Computed properties of Li2AuTaS4 (P-42m)

Li2AuTaS4 was built from Li2AgTaS4 (Cmm2; itself a constructed crystal) by replacing Ag by Au.

Our DFT code relaxed the cell in HSE06, with our DFT code's soft PAW datasets, plane waves to 420 eV, Gaussian smearing of 0.02 eV. A copy was also relaxed with r2SCAN (our DFT code), LDA+SOC (our DFT code) and the machine-learned potential MACE-MPA-0.

Computing times, on virtual CPUs of a shared Intel Xeon server
Method | k-points | One run
HSE06 (our DFT code) | 4×4×4 | 1.8 min on 2 CPUs
r2SCAN (our DFT code) | 4×4×4 | 58 s on 1 CPU
LDA+SOC (our DFT code) | 4×4×4 | 87 s on 1 CPU
MS2 (GPAW) | 4×4×4 | not given
TASK (VASP) | 4×4×4 | not given
Hartree-Fock (our DFT code) | 3×3×3 | 2.4 min on 1 CPU
HSE06+BSE (VASP) | 5×5×6 | not given
MACE-MPA-0 | n/a | under 1 s on 1 CPU
One run is the wall time to compute the 8-atom cell from scratch, at fixed geometry with those k-points, plus any analysis of its bands, orbitals and charges, which differs between methods. Semilocal runs correct the energies, forces and stresses of Hartree-Fock (our DFT code) for a coarse k-mesh, and a single run's time leaves them out. The time of a method with +BSE in its name includes its semilocal bands and screening, but not the run whose gap it borrows.

The formation energy's elemental references include the S8 molecule.

{"space_group": "P-42m (No. 111)", "abc_angstrom": [6.147, 6.147, 5.803], "angles": [90, 90, 90], "sites": [["Li", "2f", 0, 0.5, 0.5], ["S", "4n", 0.2213, 0.2213, 0.7136], ["Au", "1a", 0, 0, 0], ["Ta", "1c", 0, 0, 0.5]]}

Property | Method and value
Band gap (eV) | HSE06 gives 3.08, r2SCAN gives 2.42
Formation energy (eV/atom) | HSE06 gives −1.026, r2SCAN gives −1.050, LDA+SOC gives −0.950, MACE-MPA-0 gives −0.914
Volume per atom (Å³) | HSE06 gives 27.41, r2SCAN gives 27.00, LDA+SOC gives 24.58, MACE-MPA-0 gives 28.00
Bulk modulus (GPa) | MACE-MPA-0 gives 16
Harmonic-mean electron mass (m_e) | r2SCAN gives 0.988
Shear modulus (GPa) | MACE-MPA-0 gives 9
Debye temperature from elasticity (K) | MACE-MPA-0 gives 169

In HSE06 the gap is indirect. Hartree-Fock typically makes a semiconductor's gap 5.9 eV too wide. Hartree-Fock in our DFT code disagrees on the band gap, giving 9.16 eV. Excitons were added by the Bethe-Salpeter equation (HSE06+BSE, in VASP), on r2SCAN bands moved rigidly to the gap of HSE06. In tests, such excitons' binding energies lay 10 to 90% above those of published calculations. The ions are held still. In a polar crystal their screening weakens the real binding, at times severalfold if it is well under 1 eV. HSE06's gap is often 1 to 3 eV too narrow in a wide-gap crystal, and about 1 eV in a thin film, which puts the excitons too low by as much, and an index up to 15% too high. In HSE06+BSE, the lowest direct exciton's binding energy is 1.19 eV and the lowest bright exciton's energy is 2.81 eV. The binding energy counts from the smallest direct gap, and that exciton is dark or weak.

At 0 K, HSE06 finds no imaginary vibration at the zone centre, though Hartree-Fock in our DFT code finds it unstable, with imaginary vibration at the zone centre (down to 31i cm⁻¹).